Relaxed surfaces of Sc8C5F3 (P-4m2)

Miller indices refer to the conventional cell with roughly a = 4.6 Å, c = 9.6 Å. A slab's termination, or an adsorbate's site, needn't be the most stable one. Unless it was free, the lattice is the bulk crystal's, which may come from another functional.

A (100) slab with CF5Sc8 beyond the crystal's formula (C11F11Sc24), relaxed in r2SCAN:
46
Lattice="4.6214 0 0 0 9.5474 0 0 0 28.7643" pbc="T T F"
F 0 5.097 7.368
F 2.311 6.9 7.35
Sc 2.311 4.743 7.627
Sc 0 7.254 7.63
C 2.311 4.723 9.742
Sc 0 4.946 9.715
Sc 2.311 7.066 9.71
C 0 7.216 9.721
Sc 2.311 2.489 9.84
Sc 0 9.468 9.831
F 0 2.277 9.88
C 2.311 2.426 12.038
Sc 0 7.333 12.039
C 0 9.524 11.999
Sc 0 2.16 12.079
Sc 2.311 4.61 12.085
F 0 4.766 12.111
F 2.311 7.154 12.094
Sc 2.311 0.107 12.181
C 2.311 0.008 14.382
F 0 2.394 14.382
Sc 2.311 2.38 14.382
C 2.311 4.763 14.382
Sc 0 4.964 14.382
C 0 7.103 14.382
Sc 2.311 7.188 14.382
Sc 0 9.394 14.382
Sc 2.311 0.107 16.583
Sc 0 2.16 16.685
C 2.311 2.426 16.726
Sc 2.311 4.61 16.68
F 0 4.766 16.654
F 2.311 7.154 16.67
Sc 0 7.333 16.725
C 0 9.524 16.765
F 0 2.277 18.885
Sc 2.311 2.489 18.924
Sc 0 9.468 18.934
C 2.311 4.723 19.022
Sc 0 4.946 19.05
C 0 7.216 19.043
Sc 2.311 7.066 19.054
Sc 2.311 4.743 21.137
Sc 0 7.254 21.134
F 0 5.097 21.397
F 2.311 6.9 21.414

A (100) slab with C2F4Sc8 beyond the crystal's formula (C12F10Sc24), relaxed in r2SCAN:
46
Lattice="4.6214 0 0 0 9.5474 0 0 0 28.7643" pbc="T T F"
F 0 2.247 7.434
Sc 0 9.523 7.511
Sc 2.311 2.412 7.597
C 0 9.45 9.577
Sc 0 2.19 9.697
C 2.311 2.496 9.691
Sc 2.311 0.102 9.789
Sc 2.311 4.66 9.939
F 0 4.921 9.915
F 2.311 6.987 9.867
Sc 0 7.285 9.866
C 2.311 0.035 11.999
Sc 2.311 2.329 12.075
F 0 2.367 12.065
C 2.311 4.77 12.086
Sc 0 4.983 12.12
C 0 7.13 12.062
Sc 2.311 7.22 12.098
Sc 0 9.438 12.068
Sc 2.311 0.119 14.382
Sc 0 2.153 14.382
C 2.311 2.428 14.382
Sc 2.311 4.554 14.382
F 0 4.756 14.382
F 2.311 7.219 14.382
Sc 0 7.384 14.382
C 0 9.533 14.382
Sc 0 4.983 16.644
Sc 2.311 2.329 16.69
F 0 2.367 16.7
C 2.311 4.77 16.679
C 0 7.13 16.703
Sc 2.311 7.22 16.667
Sc 0 9.438 16.697
C 2.311 0.035 16.765
Sc 2.311 4.66 18.825
F 0 4.921 18.849
F 2.311 6.987 18.897
Sc 0 7.285 18.898
Sc 2.311 0.102 18.975
Sc 0 2.19 19.067
C 2.311 2.496 19.074
C 0 9.45 19.187
Sc 2.311 2.412 21.168
F 0 2.247 21.33
Sc 0 9.523 21.253

A (100) slab with CF7Sc12 beyond the crystal's formula (C26F22Sc52), relaxed in r2SCAN:
100
Lattice="9.2429 0 0 0 9.5474 0 0 0 28.7643" pbc="T T F"
Sc 9.183 2.101 7.279
C 0.015 9.525 7.334
F 0.264 5.08 7.394
F 2.28 6.956 7.441
Sc 7.022 0.089 7.532
Sc 2.264 0.18 7.522
F 4.334 5.059 7.46
F 6.932 7.304 7.469
Sc 2.302 4.617 7.638
Sc 4.717 7.168 7.636
Sc 9.223 7.32 7.585
C 2.346 0.04 9.624
C 6.898 0.04 9.658
C 2.308 4.745 9.748
Sc 0.058 4.926 9.672
Sc 4.549 4.891 9.71
C 4.654 7.063 9.737
C 9.224 7.097 9.729
Sc 2.309 7.209 9.732
Sc 6.903 2.256 9.808
Sc 2.323 2.352 9.83
F 9.204 2.436 9.85
Sc 6.949 7.308 9.755
Sc 4.608 9.423 9.804
Sc 0.016 9.465 9.76
F 4.674 2.522 9.903
C 6.938 2.445 12.048
C 0.001 9.519 12.029
C 4.622 9.51 12.033
Sc 2.312 0.109 12.084
Sc 6.932 0.098 12.095
Sc 4.622 2.153 12.1
Sc 9.24 2.157 12.072
C 2.309 2.427 12.061
Sc 2.304 4.57 12.095
F 4.63 4.74 12.09
F 9.225 4.754 12.08
F 2.31 7.173 12.061
F 6.937 7.167 12.07
Sc 4.613 7.34 12.072
Sc 0.012 7.36 12.059
Sc 6.936 4.575 12.186
C 2.311 0.014 14.382
C 6.932 0.024 14.382
Sc 2.298 2.327 14.382
Sc 6.945 2.301 14.382
F 0.003 2.355 14.382
F 4.621 2.366 14.382
C 2.304 4.778 14.382
C 6.93 4.754 14.382
Sc 0.018 4.972 14.382
Sc 4.6 4.965 14.382
C 4.625 7.097 14.382
C 9.24 7.101 14.382
Sc 2.31 7.2 14.382
Sc 6.935 7.21 14.382
Sc 0.003 9.409 14.382
Sc 4.621 9.401 14.382
Sc 6.936 4.575 16.579
Sc 2.312 0.109 16.68
Sc 6.932 0.098 16.669
Sc 4.622 2.153 16.665
Sc 9.24 2.157 16.692
C 2.309 2.427 16.703
C 6.938 2.445 16.717
Sc 2.304 4.57 16.67
F 4.63 4.74 16.674
F 9.225 4.754 16.685
F 2.31 7.173 16.703
F 6.937 7.167 16.695
Sc 4.613 7.34 16.693
Sc 0.012 7.36 16.705
C 0.001 9.519 16.735
C 4.622 9.51 16.732
Sc 2.323 2.352 18.934
F 9.204 2.436 18.915
F 4.674 2.522 18.861
Sc 6.903 2.256 18.956
C 2.308 4.745 19.016
C 4.654 7.063 19.027
C 9.224 7.097 19.035
Sc 2.309 7.209 19.032
Sc 6.949 7.308 19.009
Sc 4.608 9.423 18.961
Sc 0.016 9.465 19.004
C 2.346 0.04 19.141
C 6.898 0.04 19.106
Sc 0.058 4.926 19.092
Sc 4.549 4.891 19.054
Sc 2.302 4.617 21.126
Sc 4.717 7.168 21.128
Sc 7.022 0.089 21.232
Sc 2.264 0.18 21.243
Sc 9.223 7.32 21.179
F 4.334 5.059 21.305
F 2.28 6.956 21.323
F 6.932 7.304 21.295
F 0.264 5.08 21.371
C 0.015 9.525 21.431
Sc 9.183 2.101 21.485

A (100) slab with C4F8Sc10 beyond the crystal's formula (C24F20Sc42), relaxed in r2SCAN:
86
Lattice="9.2429 0 0 0 9.5474 0 0 0 28.7643" pbc="T T F"
F 4.978 2.469 7.258
F 8.886 2.469 7.258
Sc 6.932 2.869 7.459
Sc 0.117 2.013 9.214
Sc 4.505 2.013 9.214
C 6.932 2.458 9.566
C 0.01 9.44 9.648
C 4.612 9.44 9.648
F 2.311 7.045 9.73
C 2.311 2.405 9.758
F 0.079 4.93 9.835
F 4.542 4.93 9.835
F 6.932 7.117 9.81
Sc 2.311 0.044 9.885
Sc 6.932 0.103 9.853
Sc 2.311 4.526 9.941
Sc 6.932 4.621 9.878
Sc 4.643 7.347 9.856
Sc 9.221 7.347 9.856
C 6.932 0.051 12.015
C 6.932 4.756 12.046
C 2.311 9.536 12.044
Sc 2.311 2.298 12.067
Sc 6.932 2.333 12.063
C 2.311 4.731 12.064
Sc 4.624 4.954 12.08
Sc 9.241 4.954 12.08
C 4.625 7.114 12.058
C 9.24 7.114 12.058
Sc 2.311 7.192 12.095
Sc 6.932 7.196 12.09
Sc 4.625 9.441 12.071
Sc 9.24 9.441 12.071
F 4.628 2.389 12.183
F 9.237 2.389 12.183
Sc 2.311 0.098 14.382
Sc 6.932 0.114 14.382
Sc 4.625 2.144 14.382
Sc 9.239 2.144 14.382
C 2.311 2.408 14.382
C 6.932 2.428 14.382
Sc 2.311 4.537 14.382
Sc 6.932 4.562 14.382
F 0.012 4.754 14.382
F 4.61 4.754 14.382
F 2.311 7.163 14.382
F 6.932 7.189 14.382
Sc 4.628 7.368 14.382
Sc 9.237 7.368 14.382
C 4.628 9.518 14.382
C 9.236 9.518 14.382
F 4.628 2.389 16.582
F 9.237 2.389 16.582
C 6.932 0.051 16.749
Sc 2.311 2.298 16.697
Sc 6.932 2.333 16.701
C 2.311 4.731 16.7
C 6.932 4.756 16.719
Sc 4.624 4.954 16.685
Sc 9.241 4.954 16.685
C 4.625 7.114 16.707
C 9.24 7.114 16.707
Sc 2.311 7.192 16.669
Sc 6.932 7.196 16.674
Sc 4.625 9.441 16.693
Sc 9.24 9.441 16.693
C 2.311 9.536 16.721
Sc 2.311 4.526 18.824
Sc 2.311 0.044 18.879
Sc 6.932 0.103 18.911
Sc 6.932 4.621 18.886
F 0.079 4.93 18.93
F 4.542 4.93 18.93
Sc 4.643 7.347 18.908
Sc 9.221 7.347 18.908
C 2.311 2.405 19.006
F 2.311 7.045 19.035
F 6.932 7.117 18.954
C 0.01 9.44 19.116
C 4.612 9.44 19.116
C 6.932 2.458 19.198
Sc 0.117 2.013 19.551
Sc 4.505 2.013 19.551
Sc 6.932 2.869 21.305
F 4.978 2.469 21.506
F 8.886 2.469 21.506

A (100) slab with C4F6Sc12 beyond the crystal's formula (C24F18Sc44), relaxed in r2SCAN:
86
Lattice="4.6214 0 0 0 19.0948 0 0 0 28.7643" pbc="T T F"
F 0 2.235 7.443
Sc 0 19.06 7.521
Sc 2.311 2.437 7.601
Sc 0 11.644 9.55
C 0 19.008 9.586
Sc 0 2.2 9.706
C 2.311 2.493 9.698
C 0 9.492 9.664
Sc 2.311 0.101 9.795
F 2.311 7.084 9.766
Sc 0 7.393 9.848
C 2.311 12.002 9.766
F 0 14.467 9.824
Sc 2.311 4.654 9.928
F 0 4.88 9.905
Sc 2.311 9.675 9.859
Sc 2.311 14.114 9.923
F 2.311 16.538 9.851
Sc 0 16.841 9.864
C 2.311 0.028 12.002
C 0 7.144 12.049
C 2.311 9.574 12.031
Sc 2.311 2.33 12.078
F 0 2.364 12.061
C 2.311 4.779 12.074
Sc 0 5.004 12.101
Sc 2.311 7.232 12.095
Sc 0 9.452 12.081
F 0 11.92 12.103
Sc 2.311 11.877 12.073
C 2.311 14.303 12.066
Sc 0 14.51 12.102
C 0 16.665 12.058
Sc 2.311 16.748 12.081
Sc 0 18.978 12.072
Sc 2.311 0.113 14.382
Sc 0 2.148 14.382
C 2.311 2.432 14.382
Sc 2.311 4.562 14.382
F 0 4.8 14.382
F 2.311 7.21 14.382
Sc 0 7.386 14.382
C 0 9.54 14.382
Sc 2.311 9.665 14.382
Sc 0 11.706 14.382
C 2.311 11.977 14.382
Sc 2.311 14.106 14.382
F 0 14.32 14.382
F 2.311 16.732 14.382
Sc 0 16.918 14.382
C 0 19.072 14.382
Sc 2.311 2.33 16.686
F 0 2.364 16.703
C 2.311 4.779 16.69
Sc 0 5.004 16.663
C 0 7.144 16.715
Sc 2.311 7.232 16.67
Sc 0 9.452 16.683
C 2.311 9.574 16.733
F 0 11.92 16.661
Sc 2.311 11.877 16.691
C 2.311 14.303 16.698
Sc 0 14.51 16.663
C 0 16.665 16.706
Sc 2.311 16.748 16.684
Sc 0 18.978 16.693
C 2.311 0.028 16.763
Sc 2.311 4.654 18.836
Sc 2.311 14.114 18.841
F 0 4.88 18.859
Sc 0 7.393 18.916
Sc 2.311 9.675 18.906
F 0 14.467 18.94
F 2.311 16.538 18.913
Sc 0 16.841 18.9
Sc 2.311 0.101 18.97
F 2.311 7.084 18.998
C 2.311 12.002 18.999
Sc 0 2.2 19.058
C 2.311 2.493 19.066
C 0 9.492 19.1
Sc 0 11.644 19.214
C 0 19.008 19.178
Sc 2.311 2.437 21.164
Sc 0 19.06 21.244
F 0 2.235 21.322

A (100) slab with C3F7Sc10 beyond the crystal's formula (C28F22Sc50), relaxed in r2SCAN:
100
Lattice="4.6214 0 0 0 19.0948 0 0 0 28.7643" pbc="T T F"
Sc 0 2.142 7.303
F 2.311 6.617 7.372
F 0 14.668 7.399
F 2.311 16.635 7.436
C 0 19.052 7.371
Sc 2.311 0.133 7.547
C 2.311 2.391 7.489
F 0 4.499 7.587
Sc 2.311 4.533 7.581
Sc 2.311 14.276 7.622
Sc 0 16.96 7.581
Sc 2.311 7.058 9.352
C 2.311 0.006 9.731
C 2.311 4.798 9.721
Sc 0 5.007 9.75
C 2.311 14.301 9.704
Sc 0 14.52 9.728
Sc 2.311 2.324 9.768
F 0 2.387 9.786
C 0 7.18 9.847
Sc 0 9.364 9.794
Sc 2.311 12.042 9.842
C 0 16.681 9.763
Sc 2.311 16.785 9.794
Sc 0 19 9.784
F 0 11.931 9.884
F 0 4.804 12.04
C 0 9.545 11.968
C 2.311 11.999 12.031
C 0 0.003 12.058
Sc 2.311 0.135 12.087
Sc 0 2.168 12.082
C 2.311 2.459 12.062
Sc 2.311 4.596 12.085
F 2.311 7.189 12.148
Sc 0 7.375 12.065
Sc 0 11.724 12.058
Sc 2.311 14.168 12.1
F 0 14.357 12.085
F 2.311 16.713 12.079
Sc 0 16.934 12.078
Sc 2.311 9.663 12.153
C 2.311 0.037 14.382
F 0 2.392 14.382
Sc 2.311 2.366 14.382
C 2.311 4.775 14.382
Sc 0 4.99 14.382
C 0 7.128 14.382
Sc 2.311 7.204 14.382
Sc 0 9.441 14.382
C 2.311 9.59 14.382
F 0 11.942 14.382
Sc 2.311 11.931 14.382
C 2.311 14.336 14.382
Sc 0 14.531 14.382
C 0 16.665 14.382
Sc 2.311 16.768 14.382
Sc 0 18.978 14.382
F 2.311 7.189 16.616
Sc 2.311 9.663 16.611
C 0 0.003 16.707
Sc 2.311 0.135 16.677
Sc 0 2.168 16.682
C 2.311 2.459 16.702
Sc 2.311 4.596 16.679
F 0 4.804 16.725
Sc 0 7.375 16.7
Sc 0 11.724 16.706
C 2.311 11.999 16.733
Sc 2.311 14.168 16.664
F 0 14.357 16.68
F 2.311 16.713 16.685
Sc 0 16.934 16.686
C 0 9.545 16.797
C 0 7.18 18.917
F 0 11.931 18.88
Sc 2.311 12.042 18.922
C 2.311 0.006 19.033
Sc 2.311 2.324 18.997
F 0 2.387 18.979
C 2.311 4.798 19.044
Sc 0 5.007 19.015
Sc 0 9.364 18.97
Sc 0 14.52 19.036
C 0 16.681 19.001
Sc 2.311 16.785 18.971
Sc 0 19 18.98
C 2.311 14.301 19.061
Sc 2.311 7.058 19.412
Sc 2.311 14.276 21.143
Sc 2.311 0.133 21.217
F 0 4.499 21.177
Sc 2.311 4.533 21.183
Sc 0 16.96 21.183
C 2.311 2.391 21.275
F 2.311 16.635 21.328
F 2.311 6.617 21.392
F 0 14.668 21.365
C 0 19.052 21.393
Sc 0 2.142 21.461

A (100) slab with C4F8Sc12 beyond the crystal's formula (C24F20Sc44), relaxed in r2SCAN:
88
Lattice="9.2429 0 0 0 9.5474 0 0 0 28.7643" pbc="T T F"
F 8.844 2.46 7.303
F 4.767 2.097 7.406
Sc 6.852 2.449 7.539
Sc 4.789 9.507 7.497
Sc 0.114 2.068 9.268
C 4.603 9.49 9.543
Sc 4.53 2.197 9.611
C 6.975 2.481 9.644
C 0.029 9.479 9.678
Sc 6.993 0.114 9.818
C 2.295 2.45 9.794
F 0.035 4.985 9.79
F 2.263 7.044 9.792
F 7.009 7.046 9.82
Sc 4.63 7.309 9.836
Sc 2.295 0.094 9.881
Sc 2.295 4.574 9.945
Sc 6.948 4.639 9.906
F 4.558 4.836 9.883
Sc 0.009 7.379 9.88
C 2.321 0.011 12.038
C 6.927 0.046 12.002
C 6.936 4.764 12.049
C 4.628 7.125 12.042
Sc 2.284 2.325 12.082
Sc 6.96 2.34 12.066
F 4.629 2.386 12.051
C 2.301 4.759 12.072
Sc 0.001 4.978 12.095
Sc 4.624 4.977 12.098
C 0.002 7.135 12.069
Sc 2.319 7.22 12.089
Sc 6.933 7.221 12.079
Sc 4.631 9.438 12.075
Sc 0.002 9.462 12.077
F 0 2.394 12.187
Sc 2.322 0.112 14.382
Sc 6.927 0.121 14.382
Sc 4.629 2.153 14.382
Sc 9.237 2.157 14.382
C 2.325 2.429 14.382
C 6.924 2.437 14.382
Sc 2.318 4.559 14.382
Sc 6.928 4.567 14.382
F 0.002 4.789 14.382
F 4.614 4.786 14.382
F 2.311 7.187 14.382
F 6.942 7.194 14.382
Sc 4.634 7.372 14.382
Sc 9.241 7.388 14.382
C 4.63 9.525 14.382
C 9.239 9.537 14.382
F 0 2.394 16.577
C 2.321 0.011 16.726
Sc 2.284 2.325 16.683
Sc 6.96 2.34 16.698
F 4.629 2.386 16.713
C 2.301 4.759 16.692
C 6.936 4.764 16.715
Sc 0.001 4.978 16.67
Sc 4.624 4.977 16.666
C 0.002 7.135 16.695
C 4.628 7.125 16.723
Sc 2.319 7.22 16.675
Sc 6.933 7.221 16.685
Sc 4.631 9.438 16.69
Sc 0.002 9.462 16.687
C 6.927 0.046 16.762
Sc 2.295 4.574 18.819
Sc 2.295 0.094 18.883
Sc 6.993 0.114 18.947
Sc 6.948 4.639 18.858
F 4.558 4.836 18.881
F 7.009 7.046 18.945
Sc 4.63 7.309 18.928
Sc 0.009 7.379 18.885
C 2.295 2.45 18.97
F 0.035 4.985 18.975
F 2.263 7.044 18.973
C 6.975 2.481 19.12
C 0.029 9.479 19.087
Sc 4.53 2.197 19.153
C 4.603 9.49 19.222
Sc 0.114 2.068 19.497
Sc 6.852 2.449 21.226
Sc 4.789 9.507 21.267
F 4.767 2.097 21.358
F 8.844 2.46 21.461
